Relaxed structures: In0.5Ga0.5Sb/In0.375Al0.375Ga0.25Sb on In0.25Al0.75Sb(001)

Each layer is strained to the substrate's lattice, and an alloy is one quasirandom cell.

Bulk In0.375Al0.375Ga0.25Sb, strained in its (001) plane (6 Al, 4 Ga, 6 In and 16 Sb atoms), relaxed in r2SCAN+rVV10:
32
Lattice="8.8459 0 0 0 8.8459 0 0 0 12.6289" pbc="T T T"
Ga 4.453 0.021 0.718
In 8.82 0.016 0.727
Al 4.45 4.41 0.728
In 8.815 4.406 0.725
Sb 2.306 0.001 2.272
Sb 2.301 4.424 2.264
Sb 6.544 0.091 2.37
Sb 6.54 4.333 2.364
In 2.256 2.22 3.965
Ga 6.584 2.222 3.97
In 2.264 6.627 3.964
In 6.589 6.628 3.964
Sb 8.755 2.29 5.513
Sb 4.511 2.211 5.638
Sb 0.002 6.551 5.6
Sb 4.429 6.636 5.725
Al 4.441 0.018 7.175
In 8.83 0.019 7.166
Al 4.437 4.405 7.174
Al 8.827 4.401 7.164
Sb 2.222 4.407 8.683
Sb 6.62 4.421 8.715
Sb 2.305 0.009 8.756
Sb 6.546 0 8.787
Al 2.251 2.222 10.24
Ga 6.584 2.225 10.24
Al 2.257 6.619 10.243
Ga 6.593 6.62 10.244
Sb 8.831 2.21 11.642
Sb 8.828 6.634 11.669
Sb 4.43 2.22 11.816
Sb 4.451 6.633 11.84

A superlattice of the two layers (7 Al, 18 Ga, 23 In and 48 Sb atoms), relaxed in r2SCAN:
96
Lattice="8.8459 0 0 0 8.8459 0 0 0 38.0771" pbc="T T T"
Ga 8.805 4.416 0.745
Ga 4.463 0.003 0.813
In 8.809 0.007 0.806
Ga 4.456 4.418 0.795
Sb 2.198 4.396 2.2
Sb 2.314 0.024 2.329
Sb 6.64 4.492 2.315
Sb 6.533 8.766 2.443
In 2.244 6.591 3.937
Ga 6.598 6.589 3.938
In 6.601 2.247 3.996
In 2.252 2.255 3.989
Sb 8.742 6.628 5.471
Sb 0.006 2.207 5.622
Sb 4.524 6.526 5.584
Sb 4.425 2.318 5.735
Ga 4.463 4.468 7.247
In 8.812 4.466 7.236
In 4.459 8.801 7.238
In 8.804 8.793 7.238
Sb 2.311 4.53 8.772
Sb 6.54 4.428 8.883
Sb 2.207 8.737 8.883
Sb 6.633 0.001 8.994
In 2.241 2.247 10.406
Ga 6.601 2.249 10.425
Ga 2.244 6.595 10.408
Ga 6.607 6.602 10.416
Sb 0.003 6.529 11.852
Sb 4.426 6.628 11.939
Sb 4.519 2.213 12.049
Sb 8.748 2.321 11.961
Ga 4.452 4.46 13.482
Ga 8.811 4.466 13.504
Ga 4.459 8.805 13.474
In 8.815 8.809 13.482
Sb 2.226 4.441 14.931
Sb 6.612 4.534 15.035
Sb 2.319 8.832 14.999
Sb 6.531 8.733 15.102
In 2.278 2.232 16.637
In 6.578 2.227 16.632
In 2.268 6.618 16.692
Ga 6.573 6.618 16.678
Sb 0.003 2.208 18.221
Sb 8.737 6.636 18.183
Sb 4.432 2.216 18.416
Sb 4.531 6.634 18.381
Ga 4.466 0.007 19.901
Al 4.462 4.425 19.903
In 8.803 4.428 19.891
In 8.809 8.839 19.896
Sb 2.301 4.445 21.413
Sb 2.304 8.828 21.427
Sb 6.541 4.333 21.542
Sb 6.547 0.093 21.552
In 2.253 2.223 23.097
Ga 6.584 2.224 23.138
In 2.265 6.626 23.135
In 6.59 6.628 23.136
Sb 8.762 2.293 24.661
Sb 4.5 2.213 24.783
Sb 0.003 6.55 24.76
Sb 4.429 6.637 24.888
Al 4.438 0.023 26.32
In 8.833 0.023 26.31
Al 4.435 4.403 26.319
Al 8.83 4.399 26.309
Sb 2.221 4.408 27.821
Sb 6.621 4.42 27.848
Sb 2.304 0.01 27.894
Sb 6.546 0.002 27.92
Al 2.252 2.223 29.366
Ga 6.589 2.225 29.368
Al 2.256 6.62 29.369
Ga 6.594 6.62 29.372
Sb 8.835 2.212 30.761
Sb 8.831 6.634 30.79
Sb 4.43 2.22 30.929
Sb 4.447 6.632 30.958
Ga 4.449 0.024 32.454
In 8.821 0.019 32.467
Al 4.446 4.407 32.462
In 8.817 4.405 32.47
Sb 2.308 0.014 34.008
Sb 2.306 4.41 34.002
Sb 6.539 0.097 34.093
Sb 6.533 4.329 34.089
In 2.257 2.219 35.722
Ga 6.576 2.222 35.693
In 2.268 6.629 35.675
In 6.584 6.631 35.67
Sb 8.733 2.284 37.236
Sb -0.001 6.558 37.286
Sb 4.527 2.206 37.377
Sb 4.429 6.64 37.428
